Relaxed point defects in YCo2B2 (I4/mmm)

Each is one defect in a periodic cell, named by the atoms that it adds and removes. Nearby atoms may have rearranged, and its site needn't be the most stable one. Unless it was free, the lattice is the bulk crystal's, which may come from another functional.

Cu in place of one Y atom (B24Co24CuY11), relaxed in r2SCAN:
60
Lattice="0 0 9.425 -7.0618 7.0618 0 -1.7655 -8.8273 -4.7125" pbc="T T T"
Co -1.774 -7.09 -2.375
Co -3.539 -5.303 -2.358
Co -5.302 -3.541 -2.358
Co -7.088 -1.775 -2.375
Co -5.303 -0.005 -2.359
Co -7.065 1.757 -2.359
B -1.769 -5.317 -1.481
B -5.315 -1.771 -1.481
B -1.791 -1.793 -1.508
B -5.303 1.757 -1.458
Y -3.544 -3.546 0.001
Y -7.056 0.004 0.002
Y -3.444 -0.019 0.001
Y -3.544 3.516 0.002
Y -7.08 3.615 0.001
B -1.769 -5.317 1.484
B -5.315 -1.771 1.484
B -1.791 -1.793 1.511
B -5.303 1.757 1.461
B -1.778 1.765 1.482
B -5.295 5.282 1.482
Co -1.774 -7.09 2.378
Co -3.539 -5.303 2.361
Co -5.302 -3.541 2.361
Co -1.776 -3.544 2.375
Co -7.088 -1.775 2.378
Co -3.542 -1.778 2.375
Co -5.303 -0.005 2.362
Co -1.754 -0.011 2.355
Co -7.065 1.757 2.362
Co -3.536 1.758 2.355
Co -5.302 3.524 2.356
Co -7.071 5.306 2.355
B -3.525 -0.005 3.249
B -7.065 3.535 3.249
B -3.544 -3.545 3.275
B -7.065 -0.005 3.266
B -0.003 -0.005 3.265
B -3.537 3.523 3.26
Y -1.777 -5.323 4.714
Y -5.322 -1.779 4.714
Y -1.772 -1.774 4.714
Cu -8.24 -1.179 4.714
Y -5.285 1.775 4.714
Y -1.759 1.757 4.714
Y -5.303 5.301 4.714
B -3.544 -3.545 6.153
B -7.065 -0.005 6.162
B -3.525 -0.005 6.179
B -0.003 -0.005 6.163
B -7.065 3.535 6.179
B -3.537 3.523 6.168
Co -1.776 -3.544 7.053
Co -3.542 -1.778 7.053
Co -1.754 -0.011 7.073
Co -3.536 1.758 7.073
Co -5.302 3.524 7.072
Co -7.071 5.306 7.073
B -1.778 1.765 7.946
B -5.295 5.282 7.946

Cu in place of one Co atom (B24Co23CuY12), relaxed in r2SCAN:
60
Lattice="0 0 9.425 -7.0618 7.0618 0 -1.7655 -8.8273 -4.7125" pbc="T T T"
B -7.061 -3.525 -3.262
Cu -1.761 -7.06 -2.355
Co -3.51 -5.311 -2.355
Co -5.292 -3.529 -2.355
Co -3.529 -1.765 -2.355
Co -7.075 -1.746 -2.355
Co -7.08 1.745 -2.355
Co -1.763 -3.53 -2.35
B -1.762 -1.761 -1.454
B -5.288 -5.298 -1.447
B -1.764 -5.216 -1.374
B -5.296 -1.76 -1.447
B -5.302 1.757 -1.442
Y -7.054 -3.535 0.009
Y -3.531 -3.521 0.009
Y -7.044 -0.001 0.03
Y -3.526 0 -0.002
Y -7.055 3.533 0.006
B -1.761 -5.294 1.449
B -8.823 -1.764 1.449
B -1.751 -1.752 1.445
B -1.84 1.77 1.376
B -5.289 -1.757 1.464
B -5.294 1.768 1.458
Co -1.759 -3.523 2.349
Co -1.761 -7.06 2.357
Co -3.527 -5.294 2.358
Co -5.292 -3.528 2.358
Co -7.058 -1.763 2.358
Co -3.515 -1.751 2.358
Co -5.287 0.005 2.366
Co -1.738 0.025 2.358
Co -7.058 1.767 2.358
Co -3.525 1.77 2.353
Co -5.29 3.535 2.358
Co -7.056 5.3 2.363
B -3.527 -7.06 3.266
B -3.521 -3.525 3.252
B -7.058 0.002 3.267
B -3.516 0.013 3.271
B -7.058 3.532 3.257
B -7.055 6.985 3.339
Y -5.299 -5.29 4.706
Y -1.764 -5.281 4.685
Y -5.285 -1.767 4.706
Y -1.764 -1.763 4.718
Y -5.293 1.77 4.71
Y -1.774 1.771 4.742
B -6.979 0 6.088
B -3.523 -3.533 6.162
B -3.525 0.002 6.17
B -7.068 3.523 6.158
B -3.53 3.528 6.176
Co -5.294 0 7.065
Co -1.761 0.002 7.07
Co -3.532 1.766 7.078
Co -5.304 3.522 7.07
Co -7.06 5.293 7.062
B -5.298 5.295 7.964
Y -7.055 7.051 9.398

Cu in place of one B atom (B23Co24CuY12), relaxed in r2SCAN:
60
Lattice="0 0 9.425 -7.0618 7.0618 0 -1.7655 -8.8273 -4.7125" pbc="T T T"
Y -8.823 -1.763 -4.695
B -3.517 -7.07 -3.239
B -7.068 -3.519 -3.24
Co -1.759 -7.016 -2.395
Co -3.53 -5.288 -2.365
Co -5.286 -3.532 -2.365
Co -7.014 -1.761 -2.395
B -5.292 -5.294 -1.483
B -1.76 -5.294 -1.484
B -5.292 -1.762 -1.483
B -1.754 -1.756 -1.489
B -5.283 1.777 -1.464
Cu -8.823 -1.763 -0.847
Y -3.59 -6.996 0.007
Y -6.994 -3.592 0.007
Y -3.513 -3.515 -0.005
Y -3.508 0.001 -0.005
Y -6.996 0.064 0.009
Y -7.059 3.552 -0.005
B -8.823 -1.763 1.318
B -5.292 -5.294 1.471
B -1.765 -5.295 1.468
B -5.293 -1.767 1.468
B -1.758 -1.759 1.48
B -5.288 1.772 1.459
Co -1.762 -7.068 2.337
Co -7.066 -1.764 2.337
Co -5.292 0.002 2.349
Co -1.805 0 2.318
Co -7.058 1.768 2.349
Co -3.533 1.771 2.348
Co -5.289 3.527 2.348
Co -7.06 5.255 2.318
Co -3.529 -5.297 2.358
Co -5.296 -3.531 2.358
Co -1.773 -3.541 2.357
Co -3.539 -1.775 2.357
B -3.518 -7.069 3.234
B -7.067 -3.519 3.234
B -3.536 -3.538 3.247
B -7.065 -0.005 3.225
B -3.527 0.002 3.23
B -7.058 3.533 3.23
Y -5.292 -5.294 4.712
Y -1.76 -5.313 4.707
Y -5.311 -1.761 4.707
Y -1.823 -1.825 4.721
Y -5.306 1.754 4.708
B -3.531 -3.533 6.171
B -7.061 -0.001 6.191
B -3.526 0.006 6.18
B -7.054 3.534 6.18
Co -1.753 0.003 7.049
Co -7.057 5.307 7.049
Co -1.761 -3.529 7.061
Co -3.527 -1.763 7.061
Co -5.28 0.014 7.07
Co -7.046 1.78 7.07
Co -3.523 1.77 7.071
Co -5.29 3.537 7.071
